Relaxed surfaces of Pd8Ge2Si (C2/m)

Miller indices refer to the conventional cell with roughly a = 14.8 Å, b = 4.2 Å, c = 5.7 Å, beta = 108.5°. A slab's termination, or an adsorbate's site, needn't be the most stable one. Unless it was free, the lattice is the bulk crystal's, which may come from another functional.

A (100) slab (4 Ge, 16 Pd and 2 Si atoms), relaxed in r2SCAN:
22
Lattice="4.0945 0 0 0 5.6761 0 0 0 27.1156" pbc="T T F"
Ge 0 0.272 7.535
Pd 0 2.689 7.69
Pd 2.047 4.407 7.718
Pd 2.047 1.203 8.8
Pd 0 4.765 9.685
Si 2.047 3.385 9.93
Pd 0 2.057 10.43
Pd 2.047 5.423 11.361
Pd 2.047 2.489 12.269
Ge 0 0.895 12.573
Pd 0 4.186 12.961
Pd 2.047 0.321 14.154
Ge 2.047 3.612 14.542
Pd 0 2.018 14.847
Pd 0 4.76 15.754
Pd 2.047 2.45 16.685
Si 0 1.122 17.186
Pd 2.047 5.418 17.431
Pd 0 3.304 18.316
Pd 0 0.1 19.397
Pd 2.047 1.818 19.426
Ge 2.047 4.235 19.58

A (201) slab (6 Ge, 24 Pd and 3 Si atoms), relaxed in r2SCAN with the first 11 atoms held:
33
Lattice="4.0945 0 0 2.0472 10.6248 0 0 0 24.6065" pbc="T T F"
Pd 4.094 4.928 10.901
Pd 2.047 0.065 11.22
Pd 2.047 2.929 11.241
Pd 2.047 7.257 11.672
Ge 4.094 1.42 12.075
Si 4.094 8.502 12.303
Ge 2.047 4.961 12.532
Pd 2.047 9.748 12.934
Pd 4.094 3.451 13.365
Pd 4.094 6.316 13.386
Pd 2.047 1.453 13.706
Pd 4.094 0.622 7.272
Pd 4.094 6.364 7.501
Pd 4.094 9.21 7.554
Pd 2.047 3.087 8.034
Ge 2.047 7.77 7.961
Si 4.094 4.268 8.626
Ge 2.047 0.71 8.754
Pd 2.047 5.604 9.211
Pd 4.094 2.005 9.646
Pd 2.047 9.657 9.601
Pd 4.094 7.748 9.962
Pd 4.094 9.257 14.645
Pd 2.047 4.376 14.961
Pd 2.047 7.348 15.006
Pd 4.094 0.776 15.395
Ge 4.094 5.67 15.853
Si 2.047 2.112 15.98
Pd 4.094 3.293 16.573
Ge 2.047 9.235 16.646
Pd 2.047 0.016 17.106
Pd 4.094 7.795 17.052
Pd 2.047 5.758 17.335

A (20-1) slab (6 Ge, 24 Pd and 3 Si atoms), relaxed in r2SCAN:
33
Lattice="4.0945 0 0 2.0472 7.8156 0 0 0 28.1268" pbc="T T F"
Pd 2.047 3.828 7.134
Ge 2.047 1.308 7.234
Pd 4.094 5.622 7.695
Pd 2.047 7.538 7.714
Pd 4.094 2.435 8.296
Si 2.047 5.359 8.942
Pd 2.047 0.533 9.496
Pd 2.047 3.282 10.255
Pd 4.094 5.076 10.411
Ge 4.094 1.75 10.662
Pd 2.047 7.018 10.745
Pd 2.047 1.265 12.24
Ge 4.094 6.569 12.323
Pd 4.094 3.147 12.697
Pd 2.047 4.974 12.746
Pd 2.047 7.762 13.519
Si 2.047 2.885 14.063
Pd 4.094 5.824 14.608
Pd 2.047 0.796 15.381
Pd 4.094 2.623 15.43
Ge 2.047 7.017 15.804
Pd 2.047 4.506 15.887
Pd 4.094 6.568 17.382
Ge 4.094 4.02 17.464
Pd 4.094 0.695 17.716
Pd 2.047 2.488 17.872
Pd 2.047 5.238 18.631
Si 2.047 0.411 19.185
Pd 4.094 3.335 19.831
Pd 4.094 0.148 20.432
Pd 4.094 6.048 20.413
Ge 2.047 4.462 20.893
Pd 2.047 1.942 20.993

A (001) slab (4 Ge, 16 Pd and 2 Si atoms), relaxed in r2SCAN:
22
Lattice="4.0945 0 0 2.0472 7.4005 0 0 0 24.4296" pbc="T T F"
Pd 4.094 2.471 7.523
Pd 2.047 4.283 7.61
Ge 4.094 5.758 7.732
Pd 2.047 0.782 8.4
Pd 2.047 6.509 9.171
Si 4.094 1.526 9.601
Pd 4.094 4.202 9.656
Pd 2.047 2.492 10.642
Ge 2.047 4.94 11.116
Pd 4.095 6.668 11.112
Pd 4.095 1.182 11.964
Pd 4.094 4.068 12.465
Ge 2.048 0.31 13.313
Pd 2.047 5.982 13.317
Pd 2.048 2.758 13.787
Pd 4.095 1.048 14.774
Si 4.095 3.724 14.828
Pd 4.094 6.142 15.259
Pd 2.048 4.468 16.029
Ge 2.047 6.893 16.697
Pd 2.047 0.967 16.819
Pd 4.095 2.779 16.907

A (010) slab (12 Ge, 48 Pd and 6 Si atoms), relaxed in r2SCAN:
66
Lattice="5.6761 0 0 1.1127 14.0799 0 0 0 24.5162" pbc="T T F"
Pd 2.025 1.257 7.145
Pd 4.764 12.822 7.145
Pd 4.764 2.225 7.173
Pd 2.598 4.121 7.167
Ge 5.886 4.504 7.19
Pd 4.778 6.699 7.193
Pd 2.011 7.381 7.193
Ge 0.903 9.576 7.19
Pd 4.191 9.959 7.167
Pd 2.024 11.855 7.173
Si 0 0 7.29
Ge 3.171 2.51 9.138
Si 3.394 7.04 9.148
Ge 3.618 11.569 9.138
Pd 4.293 0.343 9.242
Pd 0.809 2.884 9.2
Pd 4.304 4.759 9.185
Pd 1.32 5.7 9.202
Pd 5.469 8.38 9.202
Pd 2.485 9.321 9.185
Pd 5.979 11.196 9.2
Pd 2.496 13.737 9.242
Pd 4.749 2.264 11.229
Pd 2.593 4.129 11.236
Ge 5.894 4.511 11.23
Pd 4.74 6.674 11.208
Pd 2.048 7.406 11.208
Ge 0.894 9.569 11.23
Pd 4.196 9.951 11.236
Pd 2.04 11.816 11.229
Si 0 0 11.28
Pd 2.074 1.319 11.266
Pd 4.714 12.761 11.266
Si 3.394 7.04 13.237
Pd 4.33 0.366 13.309
Ge 3.176 2.529 13.287
Pd 0.801 2.911 13.28
Pd 4.322 4.776 13.287
Pd 1.32 5.721 13.251
Pd 5.469 8.359 13.251
Pd 2.467 9.304 13.287
Pd 5.987 11.169 13.28
Ge 3.613 11.551 13.287
Pd 2.459 13.714 13.309
Pd 2.075 1.34 15.314
Pd 4.766 2.281 15.331
Pd 2.585 4.156 15.317
Pd 4.777 6.697 15.274
Pd 2.011 7.383 15.274
Pd 4.204 9.924 15.317
Pd 2.022 11.799 15.331
Pd 4.714 12.74 15.314
Si 0 0 15.369
Ge 5.9 4.53 15.378
Ge 0.889 9.55 15.378
Si 3.394 7.04 17.226
Pd 4.293 0.341 17.323
Ge 3.184 2.536 17.326
Pd 0.796 2.919 17.349
Pd 4.306 4.815 17.343
Pd 2.483 9.265 17.343
Pd 5.992 11.161 17.349
Ge 3.604 11.544 17.326
Pd 2.496 13.739 17.323
Pd 1.369 5.782 17.372
Pd 5.419 8.297 17.372

A (11-2) slab (10 Ge, 40 Pd and 5 Si atoms), relaxed in r2SCAN:
55
Lattice="7.6784 0 0 -3.8084 9.1815 0 0 0 24.8288" pbc="T T F"
Ge 4.616 5.254 7.179
Pd 3.449 3.039 7.33
Pd 4.241 7.701 7.473
Pd 2.948 0.267 7.57
Pd -0.137 1.165 7.852
Si 1.119 3.24 7.908
Pd 2.195 5.441 7.891
Pd -0.848 6.511 7.877
Pd -1.299 3.748 8.211
Ge 5.147 1.432 8.304
Pd 1.501 8.045 8.298
Ge -1.903 8.319 9.377
Pd 4.49 5.978 9.582
Pd 1.735 1.742 9.702
Pd 4.125 3.278 9.934
Pd 0.844 4.316 10.063
Si 2.133 6.437 10.1
Pd 3.443 8.524 10.182
Pd 4.192 0.393 10.332
Pd 6.578 1.976 10.535
Pd -0.241 6.869 10.565
Ge -1.475 4.567 10.724
Ge 3.049 2.265 11.834
Pd -2.05 9.143 11.844
Pd 2.759 4.851 11.938
Pd -2.565 6.485 12.196
Pd 1.967 7.463 12.313
Si 7.083 0.394 12.414
Pd 0.713 2.506 12.516
Pd 5.245 3.484 12.632
Pd -0.079 5.118 12.891
Pd 4.73 0.826 12.985
Ge -0.369 7.704 12.995
Ge 4.155 5.402 14.105
Pd 2.921 3.1 14.264
Pd 3.781 7.993 14.294
Pd 2.297 0.394 14.497
Pd 6.915 1.445 14.646
Si 0.547 3.532 14.729
Pd 1.836 5.653 14.766
Pd -1.445 6.691 14.895
Pd 0.945 8.227 15.127
Pd 5.869 3.991 15.247
Ge 4.583 1.65 15.452
Pd 1.179 1.924 16.531
Ge -2.467 8.537 16.525
Pd 3.979 6.221 16.618
Pd 0.485 4.527 16.938
Si 1.561 6.729 16.921
Pd 3.528 3.458 16.952
Pd 2.817 8.804 16.977
Pd 3.541 0.521 17.259
Pd 6.117 2.268 17.356
Pd -0.769 6.93 17.499
Ge -1.936 4.714 17.65

A (40-1) slab (16 Ge, 64 Pd and 8 Si atoms), relaxed in r2SCAN:
88
Lattice="4.0945 0 0 0 22.9638 0 0 0 28.3206" pbc="T T F"
Pd 0 18.227 7.205
Pd 2.047 21.267 7.59
Pd 2.047 16.429 8.071
Pd 0 5.41 8.175
Pd 0 12.292 8.188
Ge 2.047 18.898 8.44
Pd 2.047 0.881 8.607
Ge 0 15.09 8.625
Si 0 22.521 8.603
Pd 2.047 9.056 8.702
Ge 2.047 4.081 8.811
Pd 0 2.663 8.896
Ge 0 7.745 8.928
Si 2.047 11.391 8.99
Pd 2.047 13.82 9.112
Pd 0 20.202 9.233
Pd 0 17.435 9.842
Pd 2.047 6.469 9.855
Pd 0 10.292 10.084
Pd 2.047 21.724 10.239
Pd 2.047 2.567 10.819
Pd 0 0.584 10.932
Pd 0 4.763 10.856
Pd 0 13.897 10.938
Pd 2.047 16.012 10.892
Pd 2.047 19.018 10.989
Pd 2.047 11.968 11.315
Pd 0 7.739 11.374
Pd 0 20.69 12.095
Si 0 18.274 12.17
Ge 0 2.815 12.345
Si 2.047 6.824 12.334
Pd 2.047 9.296 12.351
Ge 2.047 22.594 12.406
Ge 0 10.952 12.522
Ge 2.047 14.235 12.527
Pd 2.047 4.496 12.782
Pd 0 15.917 12.81
Pd 2.047 17.629 13.416
Pd 2.047 1.852 13.619
Pd 0 6.102 13.584
Pd 0 13.273 13.765
Pd 0 0.038 13.853
Pd 2.047 11.511 14.14
Pd 2.047 20.965 14.181
Pd 0 9.474 14.468
Pd 0 19.203 14.556
Pd 0 3.41 14.737
Pd 2.047 7.66 14.702
Pd 2.047 14.847 14.905
Pd 2.047 5.016 15.539
Pd 0 16.559 15.51
Ge 2.047 18.24 15.794
Ge 0 21.524 15.799
Ge 2.047 9.882 15.915
Pd 2.047 0.216 15.969
Si 2.047 2.688 15.987
Ge 0 6.697 15.976
Pd 0 11.786 16.225
Si 0 14.202 16.15
Pd 0 1.773 16.947
Pd 2.047 20.508 17.006
Pd 2.047 13.457 17.331
Pd 0 8.928 17.388
Pd 2.047 16.464 17.429
Pd 0 18.578 17.383
Pd 0 4.749 17.465
Pd 2.047 6.944 17.502
Pd 2.047 10.752 18.082
Pd 0 22.184 18.237
Pd 2.047 3.043 18.466
Pd 0 15.04 18.478
Pd 0 12.274 19.088
Pd 2.047 18.655 19.209
Si 2.047 21.085 19.33
Ge 0 1.767 19.393
Pd 0 6.848 19.425
Ge 2.047 5.43 19.51
Pd 2.047 0.456 19.618
Pd 2.047 8.631 19.714
Si 0 9.955 19.717
Ge 0 17.386 19.696
Ge 2.047 13.577 19.88
Pd 0 4.102 20.146
Pd 0 20.184 20.132
Pd 2.047 16.047 20.25
Pd 2.047 11.209 20.73
Pd 0 14.248 21.116

A (401) slab (10 Ge, 40 Pd and 5 Si atoms), relaxed in r2SCAN:
55
Lattice="4.0945 0 0 2.0472 15.3441 0 0 0 27.8687" pbc="T T F"
Pd 2.047 6.806 7.642
Ge 4.094 8.201 8.087
Pd 2.047 0.963 8.169
Pd 4.094 10.601 8.439
Pd 4.094 3.475 8.47
Si 2.047 4.771 8.878
Pd 2.047 14.267 8.966
Pd 4.094 6.089 9.325
Pd 2.047 8.963 9.335
Ge 4.094 1.267 9.602
Ge 4.094 12.967 9.649
Pd 2.047 11.606 9.884
Pd 2.047 2.762 10.259
Pd 4.094 15.197 10.742
Pd 2.047 5.877 11.057
Pd 4.094 8.534 11.125
Pd 4.094 4.064 11.662
Si 2.047 9.903 11.665
Pd 4.094 11.336 11.7
Pd 2.047 13.693 11.836
Pd 4.094 1.262 12.121
Ge 4.094 6.396 12.396
Ge 2.047 2.861 12.73
Pd 2.047 7.876 13.009
Pd 2.047 11.403 13.54
Pd 4.094 13.558 13.67
Pd 2.047 5.046 13.831
Si 2.047 14.916 13.934
Pd 4.094 9.442 14.037
Pd 2.047 0.93 14.199
Pd 4.094 3.085 14.329
Pd 4.094 6.612 14.86
Ge 4.094 11.627 15.139
Ge 2.047 8.092 15.472
Pd 2.047 13.226 15.748
Pd 4.094 0.795 16.032
Pd 2.047 3.152 16.169
Si 4.094 4.585 16.203
Pd 2.047 10.424 16.207
Pd 2.047 5.954 16.744
Pd 4.094 8.611 16.812
Pd 4.094 14.635 17.127
Pd 4.094 11.727 17.609
Pd 4.094 2.882 17.985
Ge 2.047 1.522 18.219
Ge 2.047 13.221 18.266
Pd 4.094 5.526 18.534
Pd 2.047 8.399 18.544
Pd 4.094 0.221 18.903
Si 4.094 9.717 18.991
Pd 2.047 3.887 19.43
Pd 2.047 11.013 19.399
Pd 4.094 13.525 19.699
Ge 2.047 6.287 19.781
Pd 4.094 7.683 20.227

A (11-1) slab (8 Ge, 32 Pd and 4 Si atoms), relaxed in r2SCAN:
44
Lattice="6.9987 0 0 -3.0482 7.0475 0 0 0 26.8836" pbc="T T F"
Pd 1.785 2.918 7.287
Pd 2.426 5.646 7.433
Pd -0.618 6.879 7.793
Pd -0.795 2.21 7.94
Ge 0.192 4.6 8.297
Si 0.076 0.018 8.47
Ge 3.764 2.407 8.519
Pd 4.729 4.732 8.859
Pd 4.751 0.34 9.365
Pd 1.584 1.473 9.704
Pd 2.106 4.278 9.819
Pd -0.575 3.116 10.487
Pd -0.211 5.883 10.595
Pd 3.888 6.725 10.92
Pd 3.848 2.355 11.116
Ge 4.768 4.616 11.696
Si 4.595 0.115 11.789
Ge 1.356 2.71 11.883
Pd 2.324 4.947 12.449
Pd 2.302 0.557 12.648
Pd 6.285 1.51 12.884
Pd -0.301 4.415 13.12
Pd 4.064 3.092 13.763
Pd -2.521 5.998 14
Pd 1.462 6.951 14.236
Pd 1.439 2.561 14.434
Ge 2.408 4.798 15
Si 2.216 0.346 15.094
Ge -1.004 2.891 15.187
Pd -0.085 5.153 15.768
Pd -0.125 0.783 15.964
Pd 3.975 1.624 16.289
Pd 4.338 4.391 16.397
Pd 1.657 3.23 17.064
Pd 2.179 6.034 17.18
Pd 2.061 0.12 17.519
Pd -0.966 2.776 18.024
Si 6.735 0.442 18.414
Ge -0.001 5.101 18.365
Ge 3.571 2.907 18.586
Pd 4.558 5.297 18.944
Pd 4.381 0.628 19.091
Pd 1.337 1.861 19.45
Pd 1.978 4.59 19.597
